Relaxed structures: I4/mcm TlInTe2(110) on Fd-3m Ge(111)

1 cell of TlInTe2(110) on 3 of Ge(111), with [1-11] along [1-21]; the film is strained by −0.6% and −4.2% in the plane and +1.9% along its normal. The learned potential PET-MAD placed the film on the substrate, for up to three pairs of terminations. DFT then relaxed up to 6 Å on each side of the interface, with the rest of the substrate held and the rest of the film rigid, and the same atoms of each slab alone.

The interface (42 Ge, 3 H, 8 In, 16 Te and 8 Tl atoms), relaxed in r2SCAN+rVV10:
77
Lattice="0 6.9296 0 -6.0012 -3.4648 0 0 0 61.44" pbc="T T F"
H -5.991 1.156 6.722
H -1.99 1.156 6.722
H -3.99 4.621 6.722
Ge -5.992 1.157 8.264
Ge -1.992 1.157 8.264
Ge -3.992 4.622 8.264
Ge -5.993 -1.153 9.043
Ge -3.993 2.312 9.043
Ge -1.992 5.776 9.043
Ge -5.994 -1.154 11.488
Ge -3.993 2.311 11.488
Ge -1.993 5.775 11.488
Ge -3.994 0.001 12.31
Ge -5.994 3.465 12.31
Ge -1.993 3.465 12.31
Ge -4.001 0 14.759
Ge 0 0 14.759
Ge -2 3.465 14.759
Ge -4.001 -2.31 15.576
Ge -2 1.155 15.576
Ge 0 4.62 15.576
Ge -4.001 -2.31 18.026
Ge -2 1.155 18.026
Ge 0 4.62 18.026
Ge -2 -1.155 18.843
Ge -4.001 2.31 18.843
Ge 0 2.31 18.843
Ge -2 -1.155 21.293
Ge -4.001 2.31 21.293
Ge 0 2.31 21.293
Ge -4.001 0 22.109
Ge 0 0 22.109
Ge -2 3.465 22.109
Ge -4.023 0.001 24.567
Ge -5.994 3.452 24.567
Ge -2.005 3.478 24.571
Ge -2.004 1.15 25.321
Ge -4.012 -2.303 25.396
Ge -0.007 4.621 25.432
Ge -1.969 1.207 27.764
Ge -5.967 1.034 27.927
Ge -4.061 4.548 27.873
Ge -2.005 5.77 28.457
Ge -3.978 2.25 28.715
Ge -0.012 2.224 28.877
Tl -2.119 2.786 30.872
Te -2.456 -0.701 31.185
In -0.705 -0.105 33.37
In -3.753 -1.85 33.547
Te -4.128 2.314 33.485
Te -0.321 2.687 33.612
Te -2.159 -0.932 35.647
Tl -5.191 0.789 36.594
Tl -2.19 2.523 36.593
Te -5.198 -2.681 37.439
In -3.696 -1.826 39.669
In -0.697 -0.07 39.669
Te -3.312 0.957 39.67
Te -1.081 4.073 39.671
Te -5.198 -2.682 41.9
Tl -5.191 0.79 42.745
Tl -2.19 2.521 42.746
Te -2.198 -0.948 43.591
In -3.697 -1.803 45.821
In -0.695 -0.094 45.821
Te -4.081 2.34 45.822
Te -0.311 2.689 45.821
Te -2.197 -0.95 48.052
Tl -5.191 0.789 48.898
Tl -2.19 2.523 48.896
Te -5.202 -2.685 49.767
Te -1.081 4.091 51.944
In -3.701 -1.865 52.004
In -0.694 -0.036 52.013
Te -3.314 0.93 51.961
Te -5.178 -2.708 54.236
Tl -5.222 0.738 54.632

The strained slab of I4/mcm TlInTe2(110) alone (8 In, 16 Te and 8 Tl atoms), relaxed in r2SCAN+rVV10:
32
Lattice="0 6.9296 0 -6.0012 -3.4648 0 0 0 38.4" pbc="T T F"
Tl -2.258 2.449 7.314
Te -2.198 -0.987 7.71
In -3.717 -1.776 9.931
In -0.723 -0.141 9.943
Te -4.103 2.351 10.004
Te -0.336 2.654 9.98
Te -2.226 -0.958 12.179
Tl -5.215 0.782 13.049
Tl -2.215 2.516 13.047
Te -5.223 -2.688 13.894
In -3.72 -1.833 16.124
In -0.722 -0.077 16.123
Te -3.336 0.95 16.124
Te -1.105 4.065 16.125
Te -5.222 -2.689 18.355
Tl -5.216 0.783 19.199
Tl -2.215 2.514 19.2
Te -2.222 -0.955 20.045
In -3.722 -1.81 22.275
In -0.72 -0.101 22.275
Te -4.106 2.333 22.277
Te -0.336 2.682 22.276
Te -2.222 -0.957 24.506
Tl -5.215 0.782 25.352
Tl -2.215 2.516 25.35
Te -5.226 -2.692 26.221
Te -3.339 0.923 28.416
Te -1.105 4.084 28.398
In -3.725 -1.872 28.458
In -0.719 -0.043 28.467
Te -5.203 -2.715 30.691
Tl -5.247 0.731 31.086
